Relaxed structures from a DFT study of Ag on Ta's site in Ta2O5 (C2/c)

They can include metastable forms and reference structures, such as a clean host or a free molecule. Learned potentials proposed many of the starting structures, and made any amorphous part.

A periodic cell (1 Ag, 50 O and 19 Ta atoms, charge +3, atomic moments summing to 0.9 μB), relaxed in r2SCAN:
70
Lattice="6.4114 -7.3006 0.0282 -7.7548 -2.4335 5.341 -5.068 -7.3006 -5.3974" pbc="T T T"
O 1.123 -13.864 -4.485
Ta -1.019 -13.418 -4.053
Ta -3.647 -10.808 -3.965
Ag -3.402 -6.094 -3.799
O -1.78 -14.967 -3.33
O -1.757 -10.089 -3.35
O -4.272 -9.348 -2.89
O 2.153 -11.901 -2.849
O -0.743 -12.44 -2.547
O -7.171 -10.024 -2.538
O -0.765 -7.586 -2.482
O -3.266 -11.773 -2.084
O 3.165 -9.39 -1.988
O -3.238 -6.958 -1.735
Ta -4.159 -13.222 -1.35
Ta -1.35 -10.845 -1.427
Ta -7.847 -8.565 -1.419
O -6.089 -7.777 -1.413
O -6.033 -12.793 -1.3
O 0.412 -10.218 -1.314
Ta -1.37 -6.08 -1.336
Ta 2.151 -6.083 -1.296
O 0.394 -5.345 -1.301
Ta 2.187 -10.979 -1.249
Ta -4.329 -8.497 -1.212
O -8.821 -11.874 -0.685
O -2.431 -9.397 -0.682
O 3.99 -6.918 -0.656
O -2.397 -4.484 -0.663
O -2.632 -14.358 -0.647
O -4.943 -10.061 -0.178
O -4.94 -5.151 -0.166
O 1.445 -2.702 -0.2
O -6.503 -15.268 -0.113
O 1.5 -7.515 -0.074
O -7.592 -14.4 0.13
O -1.501 -11.945 0.07
O -7.787 -9.46 0.166
O -1.393 -7.021 0.239
O -1.38 -2.061 0.166
O -10.302 -10.109 0.592
O -4.026 -12.636 0.651
O -3.963 -7.676 0.704
O 2.55 -5.142 0.717
O -3.921 -2.77 0.662
Ta -8.528 -6.088 1.215
Ta -2.041 -3.546 1.192
O -6.753 -11.7 1.334
Ta -8.519 -10.936 1.267
O -0.348 -9.298 1.308
Ta -2.124 -8.546 1.271
O -6.765 -6.835 1.267
Ta -4.994 -11.021 1.411
Ta 1.385 -8.579 1.435
Ta -5.029 -6.113 1.394
O -0.298 -4.332 1.371
O -3.14 -10.106 1.985
O -3.054 -5.188 1.964
O -9.433 -7.666 2.052
O -5.648 -9.486 2.5
O -5.577 -4.61 2.511
O 0.77 -7.101 2.631
O -2.12 -7.594 2.847
O -8.505 -5.133 2.785
O -4.596 -2.105 3.336
O -4.572 -6.944 3.361
Ta -2.776 -5.918 3.699
Ta -2.777 -10.906 3.882
O -0.984 -10.222 3.935
Ta -5.643 -3.61 4.082

A periodic cell (1 Ag, 50 O and 19 Ta atoms, charge +1, atomic moments summing to 0.9 μB), relaxed in r2SCAN:
70
Lattice="6.4114 -7.3006 0.0282 -7.7548 -2.4335 5.341 -5.068 -7.3006 -5.3974" pbc="T T T"
O 0.96 -14.007 -4.631
Ta -0.96 -13.264 -4.141
Ta -3.65 -10.822 -3.999
Ag -3.5 -6.267 -3.684
O -1.757 -14.906 -3.377
O -1.764 -10.076 -3.371
O -4.269 -9.355 -2.875
O 2.093 -11.964 -2.791
O -7.163 -9.982 -2.552
O -0.747 -12.431 -2.531
O -0.738 -7.567 -2.522
O -3.272 -11.746 -2.077
O 3.15 -9.403 -2.015
O -3.188 -6.974 -1.809
Ta -7.831 -8.504 -1.464
Ta -1.351 -10.851 -1.428
O -6.055 -7.756 -1.398
Ta -1.362 -6.06 -1.362
Ta -4.159 -13.2 -1.341
O -6.013 -12.774 -1.277
Ta 2.176 -10.987 -1.252
O 0.406 -10.206 -1.316
Ta 2.134 -6.081 -1.317
O 0.388 -5.319 -1.284
Ta -4.305 -8.515 -1.201
O -2.601 -14.321 -0.655
O -8.841 -11.78 -0.747
O -2.424 -9.382 -0.682
O 3.924 -6.935 -0.705
O -2.412 -4.502 -0.661
O -4.94 -10.062 -0.192
O -4.932 -5.142 -0.151
O 1.429 -2.694 -0.218
O 1.46 -7.542 -0.127
O -5.869 -15.606 0.051
O -7.972 -14.221 0.145
O -1.492 -11.917 0.071
O -7.811 -9.429 0.12
O -1.423 -2.134 0.141
O -1.4 -7.02 0.218
O -10.314 -10.174 0.617
O -4.013 -12.626 0.656
O -3.942 -7.667 0.692
O 2.409 -5.179 0.714
O -3.928 -2.763 0.681
Ta -8.514 -10.933 1.23
Ta -8.508 -6.114 1.24
O -6.739 -11.692 1.299
O -0.316 -9.249 1.334
Ta -2.098 -8.536 1.29
O -6.721 -6.8 1.288
Ta -2.103 -3.646 1.259
Ta -4.975 -11.018 1.414
Ta 1.442 -8.53 1.424
Ta -4.961 -6.088 1.429
O -0.315 -4.325 1.392
O -3.149 -10.088 1.967
O -3.078 -5.205 2.002
O -9.378 -7.609 2.091
O -5.675 -9.483 2.471
O -5.584 -4.581 2.505
O 0.786 -7.058 2.623
O -8.517 -5.108 2.771
O -2.113 -7.591 2.87
O -4.609 -6.954 3.348
O -4.598 -2.059 3.344
Ta -2.787 -10.927 3.924
O -0.998 -10.269 3.879
Ta -2.766 -6.034 3.937
Ta -5.627 -3.581 4.068

A periodic cell (1 Ag, 120 O and 47 Ta atoms, charge -4), relaxed in r2SCAN:
168
Lattice="-12.8228 0 -0.0563 -3.7247 7.3006 -10.7666 -3.7247 -7.3006 -10.7666" pbc="T T T"
O -8.088 0.166 -20.234
O -10.676 -0.34 -19.514
O -13.164 0.257 -19
O -16 -0.287 -18.728
O -12.089 -2.097 -18.188
O -18.469 0.319 -17.951
Ta -10.246 -1.163 -17.635
Ta -16.713 1.232 -17.649
O -8.472 -0.49 -17.481
O -14.887 1.916 -17.454
Ta -6.688 -1.185 -17.416
Ta -13.136 1.234 -17.425
O -17.659 -2.107 -16.872
O -11.245 0.357 -16.869
O -17.673 2.81 -16.861
O -7.345 -2.71 -16.296
O -13.73 -0.283 -16.305
O -7.348 2.164 -16.294
O -10.253 -2.165 -16.068
O -16.625 0.281 -16.007
O -10.239 2.71 -16.022
O -12.743 -2.8 -15.521
O -12.746 2.092 -15.492
O -6.356 -0.372 -15.413
Ta -17.3 -1.204 -14.954
Ta -10.884 -3.659 -14.936
O -15.539 -1.957 -14.858
Ta -10.907 1.202 -14.933
Ta -17.339 3.654 -14.936
O -9.112 -4.371 -14.843
O -9.125 0.495 -14.83
O -15.557 2.944 -14.827
Ta -7.33 -3.658 -14.723
Ta -13.759 -1.274 -14.725
Ta -7.351 1.199 -14.736
Ta -13.781 3.646 -14.746
O -11.912 -0.333 -14.214
O -11.894 4.492 -14.198
O -5.515 -2.773 -14.147
O -5.508 2.088 -14.138
O -14.359 -4.496 -13.784
O -8.031 -2.159 -13.618
O -14.45 0.272 -13.646
O -8.013 2.706 -13.607
O -14.381 5.121 -13.637
O -17.333 -5.112 -13.398
O -10.871 -2.702 -13.369
O -17.321 -0.274 -13.354
O -17.338 4.616 -13.361
O -10.891 2.143 -13.347
O -13.361 -2.03 -12.867
O -7.02 -4.512 -12.788
O -7.013 0.353 -12.769
O -13.407 2.756 -12.815
O -7.019 5.235 -12.77
Ta -11.591 -6.068 -12.234
O -9.826 -5.337 -12.175
Ta -5.143 -3.609 -12.198
O -16.244 -2.829 -12.194
Ta -11.625 -1.222 -12.248
O -9.812 -0.482 -12.174
Ta -5.17 1.227 -12.204
O -16.215 1.934 -12.154
Ta -11.557 3.651 -12.237
Ta -5.164 6.134 -12.183
Ta -14.432 1.228 -12.078
O -9.784 4.371 -12.148
Ta -8.05 -6.038 -12.045
Ta -14.535 -3.771 -12.023
Ta -8.062 -1.189 -12.049
Ta -8.011 3.681 -12.042
Ta -14.422 6.132 -12.039
O -12.543 5.165 -11.559
O -12.596 -4.53 -11.481
O -6.191 -2.079 -11.461
O -12.598 0.361 -11.496
O -6.187 2.774 -11.466
O -15.252 -5.224 -11.366
O -15.12 4.551 -11.002
O -8.702 -2.673 -10.919
O -15.09 -0.27 -10.941
O -8.695 2.164 -10.932
O -8.72 7.04 -10.943
O -11.53 -7.029 -10.67
O -11.566 -2.131 -10.671
O -11.561 2.692 -10.656
O -5.179 5.095 -10.663
O -5.173 -4.596 -10.645
O -5.175 0.28 -10.625
O -13.953 6.762 -10.253
O -7.767 -5.19 -10.144
O -14.115 -2.812 -10.143
O -7.683 -0.338 -10.1
O -14.086 2.09 -10.125
O -7.683 4.524 -10.099
Ta -12.251 1.201 -9.552
Ta -12.281 6.082 -9.554
Ta -5.81 -6.136 -9.542
O -10.475 -4.346 -9.469
Ta -12.274 -3.68 -9.543
Ta -5.852 -1.242 -9.53
O -10.473 0.487 -9.453
Ta -5.843 3.635 -9.52
O -10.473 5.333 -9.487
Ag -15.191 -6.183 -9.387
Ta -8.708 -3.674 -9.354
O -4.07 -1.917 -9.436
Ta -15.102 -1.261 -9.38
Ta -8.703 1.202 -9.363
O -4.064 2.928 -9.418
Ta -15.109 3.648 -9.404
Ta -8.735 6.082 -9.363
O -6.855 -2.775 -8.784
O -13.273 -0.331 -8.82
O -6.855 2.086 -8.789
O -13.254 4.488 -8.811
O -13.072 -5.131 -8.667
O -3.06 -4.366 -8.259
O -9.364 2.713 -8.269
O -9.366 -2.142 -8.238
O -2.959 0.27 -8.224
O -2.921 5.138 -8.226
O -12.227 -2.629 -8.002
O -5.843 -0.266 -7.961
O -12.247 2.151 -7.973
O -5.833 4.612 -7.964
O -5.828 -5.137 -7.923
O -8.379 -4.526 -7.425
O -14.741 -2.033 -7.434
O -8.346 0.357 -7.421
O -14.76 2.773 -7.443
Ta -6.474 -3.666 -6.857
Ta -12.905 -1.197 -6.864
Ta -12.928 3.673 -6.869
O -11.133 -0.469 -6.751
Ta -6.508 1.23 -6.838
O -4.73 1.942 -6.754
O -11.146 4.37 -6.775
Ta -2.958 -3.629 -6.682
O -4.761 -2.882 -6.681
Ta -9.357 -1.198 -6.659
Ta -2.953 1.23 -6.654
Ta -9.369 3.668 -6.685
O -7.535 -2.089 -6.102
O -13.935 0.361 -6.124
O -7.516 2.778 -6.121
O -10.052 -2.701 -5.562
O -10.018 2.129 -5.626
O -3.622 -0.262 -5.534
O -12.913 -2.146 -5.282
O -6.496 0.266 -5.275
O -12.915 2.698 -5.302
O -9.007 -0.339 -4.732
O -2.607 2.09 -4.709
O -2.602 -2.74 -4.625
Ta -7.203 -1.246 -4.161
Ta -13.589 1.198 -4.182
O -11.81 0.509 -4.08
O -5.411 -1.931 -4.047
Ta -3.641 -1.224 -3.954
Ta -10.044 1.264 -3.989
O -1.787 -0.329 -3.369
O -8.163 2.085 -3.44
O -4.308 0.287 -2.855
O -7.191 -0.275 -2.591
O -9.689 0.363 -2.079
O -12.483 -0.511 -1.438
O -2.509 0.356 -0.728

A periodic cell (120 O and 48 Ta atoms), relaxed in r2SCAN:
168
Lattice="-12.8228 0 -0.0563 -3.7247 7.3006 -10.7666 -3.7247 -7.3006 -10.7666" pbc="T T T"
O -17.813 -0.346 -20.893
O -7.786 0.494 -20.191
O -10.579 -0.346 -19.547
O -13.088 0.271 -19.013
O -15.977 -0.271 -18.741
O -12.075 -2.087 -18.179
O -18.487 0.347 -18.207
Ta -10.233 -1.198 -17.6
Ta -16.645 1.235 -17.628
O -8.457 -0.494 -17.506
O -14.868 1.94 -17.534
Ta -6.681 -1.199 -17.413
Ta -13.092 1.234 -17.441
O -17.663 -2.088 -16.888
O -11.252 0.346 -16.859
O -17.663 2.779 -16.888
O -7.35 -2.702 -16.297
O -13.762 -0.269 -16.325
O -7.35 2.164 -16.297
O -16.646 0.269 -16.059
O -10.235 -2.164 -16.031
O -10.235 2.702 -16.031
O -12.745 -2.779 -15.497
O -6.333 -0.346 -15.468
O -12.745 2.088 -15.496
Ta -10.905 -3.668 -14.915
Ta -17.316 -1.234 -14.943
Ta -10.905 1.199 -14.915
Ta -17.316 3.633 -14.943
O -9.129 -4.373 -14.821
O -15.54 -1.94 -14.85
Ta -13.764 -1.236 -14.757
O -9.129 0.494 -14.821
O -15.541 2.928 -14.849
Ta -13.764 3.632 -14.756
Ta -7.353 -3.669 -14.728
Ta -7.352 1.198 -14.728
O -11.921 -0.347 -14.177
O -11.922 4.521 -14.177
O -5.51 -2.78 -14.149
O -5.51 2.087 -14.149
O -14.431 -4.596 -13.643
O -8.02 -2.162 -13.615
O -14.431 0.271 -13.643
O -8.02 2.704 -13.615
O -14.431 5.138 -13.643
O -17.32 -5.138 -13.372
O -17.32 -0.271 -13.372
O -17.321 4.596 -13.372
O -10.909 -2.705 -13.343
O -10.909 2.163 -13.344
O -7.007 -4.52 -12.781
O -13.418 -2.087 -12.81
O -7.007 0.346 -12.781
O -13.418 2.78 -12.809
O -7.007 5.214 -12.782
Ta -11.576 -6.065 -12.23
Ta -5.165 -3.631 -12.203
O -16.211 -2.927 -12.166
Ta -11.576 -1.198 -12.23
Ta -5.165 1.236 -12.202
O -16.211 1.94 -12.166
Ta -11.576 3.669 -12.231
Ta -5.165 6.103 -12.202
O -9.8 -5.361 -12.138
Ta -14.436 -3.632 -12.072
O -9.8 -0.494 -12.137
Ta -14.435 1.234 -12.072
O -9.8 4.374 -12.138
Ta -14.435 6.101 -12.072
Ta -8.024 -6.066 -12.044
Ta -8.024 -1.2 -12.044
Ta -8.024 3.668 -12.044
O -12.595 -4.522 -11.491
O -6.184 -2.088 -11.462
O -12.595 0.346 -11.491
O -6.184 2.779 -11.463
O -12.595 5.213 -11.49
O -15.105 -5.136 -10.956
O -15.105 -0.269 -10.956
O -15.106 4.598 -10.956
O -8.694 -2.703 -10.927
O -8.694 2.165 -10.928
O -8.694 7.031 -10.928
O -11.578 -7.031 -10.662
O -11.578 -2.165 -10.662
O -11.578 2.703 -10.662
O -5.166 -4.598 -10.634
O -5.167 0.269 -10.634
O -5.167 5.136 -10.634
O -7.677 -5.213 -10.099
O -14.088 -2.779 -10.127
O -7.678 -0.346 -10.099
O -14.088 2.088 -10.127
O -7.677 4.522 -10.099
Ta -5.837 -6.101 -9.518
O -10.472 -4.374 -9.452
Ta -12.248 -3.668 -9.546
Ta -5.837 -1.234 -9.518
O -10.472 0.494 -9.452
Ta -12.248 1.2 -9.546
Ta -5.837 3.632 -9.517
O -10.473 5.361 -9.452
Ta -12.248 6.067 -9.546
Ta -15.107 -6.102 -9.387
Ta -8.696 -3.669 -9.359
O -4.061 -1.94 -9.424
Ta -15.107 -1.236 -9.387
Ta -8.696 1.198 -9.359
O -4.061 2.927 -9.423
Ta -15.108 3.631 -9.387
Ta -8.696 6.065 -9.359
O -13.265 -5.214 -8.808
O -6.854 -2.78 -8.78
O -13.266 -0.346 -8.808
O -6.854 2.087 -8.78
O -13.265 4.52 -8.808
O -2.951 -4.596 -8.218
O -9.364 -2.163 -8.246
O -2.952 0.271 -8.218
O -9.363 2.705 -8.246
O -2.952 5.138 -8.218
O -12.252 -2.704 -7.975
O -12.252 2.162 -7.974
O -5.841 -5.138 -7.946
O -5.841 -0.271 -7.946
O -5.841 4.596 -7.947
O -8.35 -4.521 -7.412
O -14.762 -2.087 -7.44
O -8.351 0.347 -7.412
O -14.762 2.78 -7.44
Ta -12.92 -1.198 -6.862
Ta -12.92 3.669 -6.861
Ta -6.508 -3.632 -6.833
O -11.143 -0.494 -6.768
Ta -6.509 1.236 -6.833
O -11.143 4.373 -6.769
O -4.731 -2.928 -6.74
Ta -9.367 -1.199 -6.675
O -4.732 1.94 -6.74
Ta -9.367 3.668 -6.675
Ta -2.956 -3.633 -6.646
Ta -2.956 1.234 -6.646
O -7.527 -2.088 -6.094
O -13.939 0.346 -6.121
O -7.527 2.779 -6.093
O -10.037 -2.702 -5.558
O -10.037 2.164 -5.558
O -3.626 -0.269 -5.53
O -12.922 -2.164 -5.293
O -6.51 0.269 -5.264
O -12.922 2.702 -5.293
O -2.609 -2.779 -4.702
O -9.02 -0.346 -4.73
O -2.609 2.088 -4.701
Ta -13.591 1.199 -4.176
O -5.404 -1.94 -4.055
Ta -7.18 -1.234 -4.148
O -11.816 0.494 -4.083
Ta -3.627 -1.235 -3.962
Ta -10.039 1.198 -3.99
O -1.785 -0.347 -3.382
O -8.197 2.087 -3.411
O -4.295 0.271 -2.848
O -7.184 -0.271 -2.577
O -9.693 0.346 -2.043
O -12.487 -0.494 -1.399
O -2.459 0.346 -0.696

A periodic cell (1 Ag, 120 O and 47 Ta atoms, charge -2, atomic moments summing to 1.9 μB), relaxed in r2SCAN:
168
Lattice="-12.8228 0 -0.0563 -3.7247 7.3006 -10.7666 -3.7247 -7.3006 -10.7666" pbc="T T T"
O -7.876 0.363 -20.211
O -10.601 -0.354 -19.534
O -13.113 0.257 -18.995
O -15.997 -0.279 -18.733
O -12.082 -2.098 -18.181
O -18.482 0.333 -18.063
Ta -10.245 -1.192 -17.612
Ta -16.669 1.233 -17.617
O -8.47 -0.499 -17.494
O -14.876 1.925 -17.496
Ta -6.693 -1.202 -17.417
Ta -13.109 1.223 -17.419
O -17.666 -2.102 -16.879
O -11.251 0.342 -16.858
O -17.67 2.789 -16.871
O -7.351 -2.713 -16.294
O -13.75 -0.285 -16.298
O -7.353 2.163 -16.285
O -10.248 -2.173 -16.043
O -16.644 0.266 -16.029
O -10.242 2.695 -16.021
O -12.751 -2.801 -15.503
O -12.75 2.084 -15.485
O -6.349 -0.365 -15.443
Ta -10.902 -3.674 -14.92
O -15.55 -1.959 -14.852
Ta -17.32 -1.237 -14.942
Ta -10.915 1.194 -14.911
Ta -17.333 3.634 -14.935
O -9.128 -4.385 -14.83
O -9.134 0.487 -14.821
O -15.554 2.928 -14.836
Ta -7.352 -3.674 -14.724
Ta -13.771 -1.273 -14.724
Ta -7.359 1.19 -14.727
Ta -13.779 3.641 -14.739
O -11.928 -0.351 -14.185
O -11.91 4.499 -14.179
O -5.523 -2.787 -14.147
O -5.514 2.079 -14.14
O -14.411 -4.567 -13.704
O -8.033 -2.172 -13.611
O -14.449 0.257 -13.635
O -8.021 2.697 -13.604
O -14.404 5.122 -13.625
O -17.326 -5.132 -13.378
O -10.894 -2.716 -13.351
O -17.329 -0.281 -13.363
O -17.334 4.596 -13.363
O -10.905 2.147 -13.337
O -7.015 -4.523 -12.785
O -13.401 -2.087 -12.822
O -7.017 0.341 -12.772
O -13.416 2.76 -12.806
O -7.015 5.215 -12.773
Ta -11.584 -6.07 -12.227
O -9.809 -5.356 -12.153
Ta -5.165 -3.624 -12.195
O -16.239 -2.884 -12.187
Ta -11.623 -1.229 -12.237
O -9.823 -0.505 -12.156
Ta -5.175 1.223 -12.2
O -16.22 1.928 -12.158
Ta -11.576 3.659 -12.224
Ta -5.172 6.108 -12.191
Ta -14.439 1.225 -12.07
O -9.798 4.366 -12.135
Ta -8.034 -6.057 -12.031
Ta -14.51 -3.742 -12.023
Ta -8.058 -1.2 -12.044
Ta -8.024 3.667 -12.037
Ta -14.444 6.13 -12.041
O -12.579 -4.527 -11.481
O -6.196 -2.088 -11.46
O -12.604 0.343 -11.488
O -6.186 2.773 -11.46
O -12.575 5.184 -11.512
O -15.17 -5.186 -11.137
O -15.12 4.561 -10.983
O -8.705 -2.696 -10.919
O -15.105 -0.276 -10.945
O -8.697 2.156 -10.926
O -8.702 7.03 -10.929
O -11.548 -7.034 -10.662
O -11.575 -2.151 -10.653
O -11.576 2.689 -10.653
O -5.177 -4.597 -10.632
O -5.176 0.265 -10.627
O -5.175 5.121 -10.636
O -14.018 6.831 -10.202
O -7.718 -5.205 -10.119
O -14.104 -2.802 -10.128
O -7.687 -0.351 -10.097
O -14.092 2.079 -10.121
O -7.682 4.516 -10.095
Ta -5.776 -6.137 -9.523
O -10.473 -4.37 -9.45
Ta -12.253 -3.674 -9.546
Ta -5.849 -1.247 -9.521
Ta -12.253 1.19 -9.545
Ta -5.842 3.626 -9.514
O -10.475 5.353 -9.467
Ta -12.278 6.077 -9.548
Ta -8.695 -3.687 -9.357
O -4.069 -1.94 -9.424
Ta -15.108 -1.256 -9.382
O -10.476 0.482 -9.448
Ta -8.702 1.191 -9.357
O -4.065 2.921 -9.418
Ta -15.109 3.634 -9.399
Ta -8.715 6.067 -9.356
Ag -15.057 -6.117 -9.309
O -6.858 -2.784 -8.777
O -13.273 -0.35 -8.808
O -6.858 2.079 -8.781
O -13.264 4.497 -8.805
O -13.169 -5.176 -8.734
O -9.368 2.701 -8.253
O -3.035 -4.511 -8.225
O -9.367 -2.165 -8.236
O -2.959 0.26 -8.215
O -2.943 5.134 -8.223
O -12.241 -2.678 -7.981
O -5.846 -0.274 -7.953
O -12.255 2.149 -7.971
O -5.841 -5.136 -7.938
O -5.839 4.592 -7.948
O -8.369 -4.533 -7.41
O -14.756 -2.074 -7.435
O -8.352 0.344 -7.414
O -14.767 2.77 -7.439
Ta -12.916 -1.206 -6.857
Ta -12.929 3.664 -6.864
Ta -6.497 -3.662 -6.841
O -11.142 -0.492 -6.755
Ta -6.512 1.225 -6.832
O -11.15 4.365 -6.77
Ta -2.966 -3.638 -6.663
O -4.75 -2.91 -6.706
Ta -9.363 -1.21 -6.666
O -4.734 1.932 -6.743
Ta -9.373 3.66 -6.677
Ta -2.956 1.226 -6.648
O -7.534 -2.098 -6.094
O -13.941 0.345 -6.119
O -7.525 2.772 -6.105
O -10.048 -2.708 -5.553
O -10.031 2.14 -5.59
O -3.628 -0.272 -5.528
O -12.923 -2.163 -5.282
O -6.507 0.259 -5.267
O -12.926 2.694 -5.294
O -2.612 -2.772 -4.669
O -9.019 -0.35 -4.725
O -2.614 2.08 -4.699
Ta -13.595 1.193 -4.174
Ta -7.195 -1.247 -4.15
O -11.819 0.492 -4.081
O -5.411 -1.943 -4.046
Ta -3.639 -1.234 -3.954
Ta -10.046 1.219 -3.986
O -1.79 -0.346 -3.373
O -8.187 2.079 -3.422
O -4.298 0.268 -2.839
O -7.187 -0.277 -2.583
O -9.693 0.35 -2.059
O -12.494 -0.501 -1.425
O -2.474 0.345 -0.699

A periodic cell (1 Ag, 120 O and 47 Ta atoms), relaxed in r2SCAN:
168
Lattice="-12.8228 0 -0.0563 -3.7247 7.3006 -10.7666 -3.7247 -7.3006 -10.7666" pbc="T T T"
O -17.815 -0.381 -20.907
O -7.736 0.439 -20.206
O -10.556 -0.345 -19.553
O -13.079 0.27 -19.001
O -15.99 -0.264 -18.73
O -12.075 -2.087 -18.181
O -18.499 0.381 -18.164
Ta -10.243 -1.2 -17.603
Ta -16.623 1.241 -17.601
O -8.469 -0.492 -17.505
O -14.857 1.95 -17.528
Ta -6.705 -1.216 -17.419
Ta -13.08 1.227 -17.426
O -17.67 -2.081 -16.897
O -11.254 0.344 -16.851
O -17.663 2.781 -16.895
O -7.359 -2.708 -16.301
O -13.761 -0.272 -16.307
O -7.353 2.158 -16.307
O -10.24 -2.169 -16.033
O -16.648 0.269 -16.046
O -10.236 2.698 -16.024
O -12.75 -2.786 -15.496
O -6.339 -0.345 -15.482
O -12.747 2.092 -15.485
Ta -10.911 -3.673 -14.917
O -15.553 -1.951 -14.857
Ta -17.329 -1.248 -14.942
Ta -10.913 1.204 -14.901
Ta -17.32 3.63 -14.945
O -9.134 -4.383 -14.828
O -9.136 0.493 -14.817
O -15.546 2.924 -14.849
Ta -7.361 -3.68 -14.728
Ta -13.777 -1.257 -14.74
Ta -7.36 1.198 -14.734
Ta -13.772 3.645 -14.744
O -5.521 -2.784 -14.154
O -11.931 -0.351 -14.168
O -5.518 2.084 -14.154
O -11.925 4.522 -14.168
O -14.44 -4.62 -13.624
O -8.028 -2.172 -13.618
O -14.44 0.256 -13.634
O -8.027 2.702 -13.617
O -14.429 5.139 -13.624
O -17.327 -5.135 -13.382
O -17.33 -0.274 -13.378
O -17.333 4.592 -13.379
O -10.909 -2.711 -13.345
O -10.916 2.168 -13.333
O -7.008 -4.521 -12.791
O -13.429 -2.119 -12.799
O -7.017 0.34 -12.789
O -13.424 2.779 -12.803
O -7.014 5.209 -12.79
Ta -11.569 -6.073 -12.23
Ta -5.164 -3.631 -12.203
O -16.221 -2.923 -12.168
Ta -11.601 -1.206 -12.248
Ta -5.175 1.231 -12.206
O -16.22 1.933 -12.167
Ta -11.591 3.681 -12.219
Ta -5.181 6.098 -12.205
O -9.793 -5.362 -12.14
O -9.818 -0.507 -12.146
Ta -14.442 1.232 -12.072
O -9.808 4.375 -12.133
Ta -14.463 6.141 -12.062
Ta -8.016 -6.063 -12.033
Ta -14.469 -3.703 -12.008
Ta -8.037 -1.204 -12.048
Ta -8.033 3.667 -12.045
O -12.576 -4.527 -11.476
O -6.19 -2.091 -11.468
O -12.599 0.344 -11.493
O -6.188 2.777 -11.466
O -12.605 5.224 -11.477
O -15.157 -5.23 -11.043
O -15.104 -0.275 -10.954
O -15.112 4.602 -10.966
O -8.695 -2.707 -10.929
O -8.697 2.162 -10.932
O -8.688 7.032 -10.931
O -11.566 -7.028 -10.658
O -11.587 2.704 -10.656
O -5.159 -4.597 -10.632
O -11.574 -2.146 -10.647
O -5.175 0.266 -10.638
O -5.171 5.133 -10.636
O -7.661 -5.215 -10.104
O -14.101 -2.806 -10.121
O -7.686 -0.35 -10.104
O -14.095 2.085 -10.128
O -7.681 4.521 -10.101
Ta -12.219 -3.643 -9.574
Ta -5.744 -6.12 -9.52
O -10.462 -4.381 -9.452
Ta -5.844 -1.238 -9.523
O -10.476 0.492 -9.455
Ta -12.252 1.195 -9.547
Ta -5.839 3.628 -9.519
O -10.472 5.376 -9.45
Ta -12.257 6.081 -9.54
Ta -8.674 -3.689 -9.365
O -4.066 -1.94 -9.429
Ta -15.113 -1.241 -9.387
Ta -8.699 1.196 -9.362
O -4.061 2.929 -9.428
Ta -15.105 3.635 -9.401
Ta -8.69 6.072 -9.36
Ag -15.006 -6.072 -9.275
O -13.235 -5.209 -8.789
O -6.85 -2.787 -8.78
O -13.268 -0.354 -8.812
O -6.857 2.085 -8.783
O -13.267 4.519 -8.808
O -3.002 -4.556 -8.275
O -9.357 -2.177 -8.243
O -2.955 0.263 -8.22
O -9.367 2.702 -8.248
O -2.957 5.138 -8.224
O -5.825 -5.138 -7.951
O -12.254 -2.71 -7.978
O -5.845 -0.27 -7.954
O -12.258 2.161 -7.977
O -5.843 4.595 -7.95
O -8.34 -4.531 -7.409
O -14.761 -2.089 -7.443
O -8.352 0.344 -7.418
O -14.767 2.781 -7.446
Ta -12.919 -1.203 -6.864
Ta -12.925 3.67 -6.867
Ta -6.503 -3.648 -6.835
O -11.142 -0.501 -6.774
Ta -6.513 1.232 -6.835
O -11.148 4.374 -6.772
Ta -2.954 -3.641 -6.655
O -4.725 -2.933 -6.747
Ta -9.363 -1.207 -6.679
Ta -2.957 1.237 -6.654
O -4.735 1.937 -6.747
Ta -9.373 3.667 -6.678
O -7.523 -2.095 -6.096
O -13.94 0.343 -6.128
O -7.529 2.778 -6.098
O -10.038 -2.701 -5.553
O -10.038 2.167 -5.56
O -3.631 -0.267 -5.536
O -12.925 -2.167 -5.293
O -6.512 0.267 -5.267
O -12.933 2.703 -5.297
O -2.619 -2.787 -4.725
O -9.02 -0.347 -4.731
O -2.616 2.084 -4.706
Ta -7.186 -1.237 -4.151
Ta -13.594 1.195 -4.181
O -5.407 -1.942 -4.061
O -11.817 0.493 -4.09
Ta -3.635 -1.23 -3.968
Ta -10.041 1.2 -3.989
O -1.791 -0.351 -3.391
O -8.198 2.087 -3.41
O -4.289 0.266 -2.842
O -7.175 -0.272 -2.581
O -9.682 0.343 -2.054
O -12.508 -0.49 -1.438
O -2.449 0.347 -0.694
